Relaxed structures from a DFT study of these cases:
- a 2-atom Zn cluster on Si(111), with one H on each top Si atom
- a single Zn adatom on Si(111), with one H on each top Si atom
- a 3-atom Zn cluster on Si(111), with one H on each top Si atom
- a 4-atom Zn cluster on Si(111), with one H on each top Si atom
- a 5-atom Zn cluster on Si(111), with one H on each top Si atom
- a 6-atom Zn cluster on Si(111), with one H on each top Si atom

They can include metastable forms and reference structures, such as a clean host or a free molecule. Learned potentials proposed many of the starting structures, and made any amorphous part.

A slab (H18Si54Zn6), relaxed in rev-vdW-DF2 with the first 27 atoms held:
78
Lattice="11.531 0 0 -5.7655 9.9861 0 0 0 28.5" pbc="T T F"
H 1.922 1.11 2
H 5.766 1.11 2
H 9.609 1.11 2
H 0 4.438 2
H 3.844 4.438 2
H 7.687 4.438 2
H -1.922 7.767 2
H 1.922 7.767 2
H 5.766 7.767 2
Si 1.922 1.11 3.496
Si 5.766 1.11 3.496
Si 9.609 1.11 3.496
Si 0 4.438 3.496
Si 3.844 4.438 3.496
Si 7.687 4.438 3.496
Si -1.922 7.767 3.496
Si 1.922 7.767 3.496
Si 5.766 7.767 3.496
Si 0 0 4.28
Si 3.844 0 4.28
Si 7.687 0 4.28
Si -1.922 3.329 4.28
Si 1.922 3.329 4.28
Si 5.766 3.329 4.28
Si -3.844 6.657 4.28
Si 0 6.657 4.28
Si 3.844 6.657 4.28
Si -0.001 0.001 6.637
Si 3.843 0 6.637
Si 7.688 0.002 6.634
Si -1.921 3.326 6.636
Si 1.921 3.328 6.638
Si 5.766 3.328 6.636
Si 0 6.656 6.637
Si 3.843 6.657 6.637
Si 7.687 6.654 6.635
Si -0.001 2.219 7.436
Si 3.845 2.219 7.431
Si 7.687 2.22 7.431
Si -1.922 5.545 7.428
Si 1.921 5.547 7.433
Si 5.766 5.547 7.431
Si -3.845 8.873 7.425
Si 0.003 8.878 7.424
Si 3.843 8.877 7.428
Si -0.003 2.219 9.798
Si 3.848 2.22 9.79
Si 7.686 2.219 9.791
Si -1.921 5.543 9.786
Si 1.92 5.547 9.791
Si 5.765 5.545 9.789
Si -3.845 8.867 9.78
Si 0.004 8.878 9.78
Si 3.84 8.876 9.785
Si 1.925 1.1 10.535
Si -1.915 7.766 10.537
Si 5.76 7.766 10.55
Si 5.766 1.106 10.56
Si 9.605 1.106 10.561
Si 0 4.44 10.566
Si 3.843 4.44 10.56
Si 7.688 4.438 10.561
Si 1.92 7.766 10.558
H 1.933 1.093 12.049
H -1.904 7.774 12.047
H 5.764 1.102 12.068
H 9.601 1.102 12.068
H -0.005 4.449 12.073
H 3.845 4.438 12.067
H 7.689 4.442 12.068
H 1.917 7.772 12.065
H 5.761 7.778 12.061
Zn 0.521 1.717 14.115
Zn 3.295 2.068 14.114
Zn -4.818 8.939 14.438
Zn -3.127 6.877 14.457
Zn -1.999 9.292 14.635
Zn -3.466 8.371 16.716
